Relaxed point defects in Ag2HgSiSe4 (I-42m)

Each is one defect in a periodic cell, named by the atoms that it adds and removes. Nearby atoms may have rearranged, and its site needn't be the most stable one. Unless it was free, the lattice is the bulk crystal's, which may come from another functional.

One interstitial Co atom (Ag12CoHg6Se24Si6, charge +2, atomic moments summing to 2.8 μB), relaxed in HSE06:
49
Lattice="2.9114 -8.7343 -5.9948 2.9114 8.7343 -5.9948 8.7343 -2.9114 5.9948" pbc="T T T"
Ag 8.644 0.009 -9.042
Ag 6.021 -2.892 -8.841
Se 7.244 -4.663 -7.406
Se 4.527 -1.324 -7.376
Se 7.026 1.269 -7.389
Se 4.531 4.51 -7.414
Se 10.272 -1.189 -7.348
Hg 3.256 2.652 -6.146
Si 5.83 -5.764 -5.994
Hg 8.722 -2.945 -6.029
Si 5.837 -0.081 -5.989
Si 11.62 0.028 -5.984
Hg 8.66 2.773 -5.972
Si 5.781 5.735 -5.946
Se 4.608 -4.408 -4.667
Se 4.5 7.102 -4.667
Se 7.218 -1.232 -4.608
Se 13.001 -1.151 -4.618
Se 10.428 1.352 -4.567
Se 7.175 4.571 -4.581
Se 7.082 -6.931 -4.452
Se 10.477 -4.324 -4.533
Se 4.563 1.121 -4.52
Ag 3.063 -5.706 -3.054
Ag 6.116 -2.98 -3.069
Ag 5.989 2.784 -3.144
Ag 8.926 -5.674 -2.997
Ag 8.554 0.386 -3.035
Ag 11.854 -2.717 -2.935
Ag 2.924 -0.091 -2.854
Se 4.216 -1.89 -1.458
Se 9.989 -7.495 -1.448
Se 9.905 -1.6 -1.361
Se 1.68 1.623 -1.357
Se 9.982 4.297 -1.442
Se 7.45 -4.308 -1.311
Se 7.344 1.698 -1.091
Hg 11.549 -5.88 -0.083
Hg 11.577 -11.583 -0.045
Si 8.733 -3.041 0.044
Co 8.732 0.059 0.047
Hg 5.012 -0.079 0.099
Si 8.764 3.105 0.059
Se 7.462 -1.594 1.298
Se 10.099 1.696 1.282
Se 10.088 -4.21 1.409
Ag 5.754 -2.718 3.049
Ag 8.832 0.02 3.029
Ag 8.754 -5.735 3.053

One interstitial Co atom (Ag12CoHg6Se24Si6, charge +1, atomic moments summing to 2 μB), relaxed in HSE06:
49
Lattice="2.9114 -8.7343 -5.9948 2.9114 8.7343 -5.9948 8.7343 -2.9114 5.9948" pbc="T T T"
Ag 8.666 -0.019 -9.065
Ag 6.125 -2.863 -8.771
Se 7.263 -4.753 -7.454
Se 4.601 4.478 -7.463
Se 4.499 -1.336 -7.422
Se 10.27 -1.258 -7.373
Se 7.029 1.226 -7.427
Hg 3.122 2.787 -6.118
Si 5.838 -5.853 -6.045
Hg 8.671 -2.981 -6.04
Si 5.8 -0.088 -6.03
Si 11.607 -0.03 -6.008
Hg 8.648 2.729 -5.992
Si 5.817 5.734 -5.996
Se 4.603 -4.472 -4.744
Se 12.967 -1.249 -4.653
Se 4.519 7.065 -4.686
Se 7.121 -1.301 -4.645
Se 4.583 1.195 -4.605
Se 10.456 1.332 -4.594
Se 7.166 4.545 -4.603
Se 7.082 -7.053 -4.549
Se 10.403 -4.34 -4.547
Ag 8.535 0.337 -3.172
Ag 3.059 -5.783 -3.134
Ag 8.828 -5.732 -3.055
Ag 2.853 -0.038 -3.061
Ag 6.132 2.658 -3.075
Ag 5.895 -2.939 -3.031
Ag 11.74 -2.678 -2.872
Se 9.943 -7.521 -1.476
Se 4.124 -1.745 -1.474
Se 9.715 -1.664 -1.523
Se 7.318 -4.368 -1.404
Se 1.637 1.566 -1.4
Se 9.927 4.21 -1.443
Se 7.47 1.504 -1.08
Hg 11.539 -5.904 -0.127
Si 8.618 -3.057 -0.101
Hg 11.577 5.78 -0.074
Hg 5.444 -0.148 0.097
Si 8.697 3.048 0.086
Co 9.28 0.021 0.23
Se 9.987 -4.218 1.288
Se 7.483 -1.586 1.266
Se 10.075 1.853 1.459
Ag 5.804 -2.756 2.999
Ag 8.848 0.06 3.029
Ag 8.792 -5.741 3.07

One interstitial Co atom (Ag12CoHg6Se24Si6, atomic moments summing to 1.1 μB), relaxed in HSE06:
49
Lattice="2.9114 -8.7343 -5.9948 2.9114 8.7343 -5.9948 8.7343 -2.9114 5.9948" pbc="T T T"
Ag 6.066 -2.846 -8.818
Se 4.496 -1.305 -7.385
Se 10.275 -1.255 -7.384
Se 6.95 1.265 -7.409
Se 4.446 4.315 -7.167
Si 5.813 -5.852 -6.064
Hg 8.663 -3.118 -6.134
Si 5.901 -0.172 -5.989
Si 11.626 -0.027 -6.036
Hg 8.614 2.724 -5.982
Si 5.758 5.706 -6.012
Hg 2.914 2.185 -5.384
Se 4.592 -4.454 -4.757
Se 7.265 -1.413 -4.691
Se 7.097 -7.021 -4.578
Se 12.976 -1.229 -4.642
Se 10.512 1.381 -4.625
Se 7.243 4.654 -4.614
Se 4.572 7.121 -4.646
Se 10.399 -4.268 -4.548
Se 4.912 0.936 -4.282
Ag 8.526 0.428 -3.267
Ag 2.89 -5.54 -3.091
Ag 2.689 -0.019 -3.146
Ag 6.383 2.769 -3.078
Ag 5.762 -8.649 -3.001
Ag 8.899 -5.751 -3.03
Ag 5.869 -2.875 -3.013
Ag 11.749 -2.551 -2.755
Ag 11.788 2.892 -2.76
Se 9.56 -1.684 -1.687
Se 4.294 3.933 -1.566
Se 10.018 -7.607 -1.541
Se 4.012 -1.75 -1.526
Se 9.898 4.26 -1.491
Se 7.27 -4.403 -1.44
Se 1.583 1.568 -1.377
Se 7.507 1.516 -1.052
Hg 11.5 -5.916 -0.166
Si 8.559 -3.036 -0.176
Co 9.446 0.164 -0.123
Hg 5.368 -0.157 0.012
Hg 11.548 5.721 -0.011
Si 8.688 3.129 0.093
Se 9.879 -4.256 1.241
Se 7.489 -1.497 1.155
Se 10.069 1.942 1.385
Ag 8.998 0.005 2.804
Ag 5.932 -2.575 2.942

One interstitial Co atom (Ag12CoHg6Se24Si6, charge -1, atomic moments summing to 1.9 μB), loosely relaxed in HSE06:
49
Lattice="2.9114 -8.7343 -5.9948 2.9114 8.7343 -5.9948 8.7343 -2.9114 5.9948" pbc="T T T"
Ag 5.822 -2.983 -9.188
Ag 5.853 2.813 -8.958
Se 4.655 -1.219 -7.544
Se 10.407 -1.239 -7.396
Se 7.215 1.157 -7.426
Se 7.062 -4.415 -7.338
Se 4.471 4.415 -7.339
Hg 3.171 -2.93 -6.18
Hg 8.673 -2.717 -6.071
Si 5.823 0.031 -6.014
Hg 8.729 2.795 -5.985
Si 5.792 5.73 -6.031
Si 5.818 -5.696 -5.89
Si 11.68 -0.017 -5.935
Se 10.329 -4.41 -4.705
Se 4.572 7.109 -4.687
Se 7.028 -1.271 -4.576
Se 4.483 1.209 -4.609
Se 7.086 4.485 -4.627
Se 4.496 -4.472 -4.532
Se 12.885 -1.355 -4.547
Se 10.38 1.225 -4.538
Se 7.142 -6.651 -4.362
Ag 6.155 -8.813 -3.349
Ag 5.595 2.976 -3.056
Ag 5.967 -3.047 -2.882
Ag 8.673 -0.078 -2.909
Ag 11.483 -2.836 -2.849
Ag 2.849 0.022 -2.786
Ag 9.165 -5.754 -2.669
Se 7.557 1.893 -1.62
Se 4.13 -1.814 -1.45
Se 1.663 1.866 -1.388
Se 10.101 4.304 -1.367
Se 10.236 -7.694 -1.323
Se 7.56 -4.248 -1.181
Se 9.887 -1.657 -1.187
Hg 0.086 0.166 -0.153
Si 8.757 3.005 -0.066
Hg 11.575 -0.014 0.062
Si 8.917 -3.12 0.299
Hg 5.744 -0.561 0.401
Co 6.426 2.099 0.518
Se 10.365 -4.474 1.381
Se 9.823 1.605 1.391
Ag 7.67 0.303 2.127
Se 8.213 -2.227 2.196
Ag 5.764 -2.852 2.84
Ag 8.774 -5.801 3.014
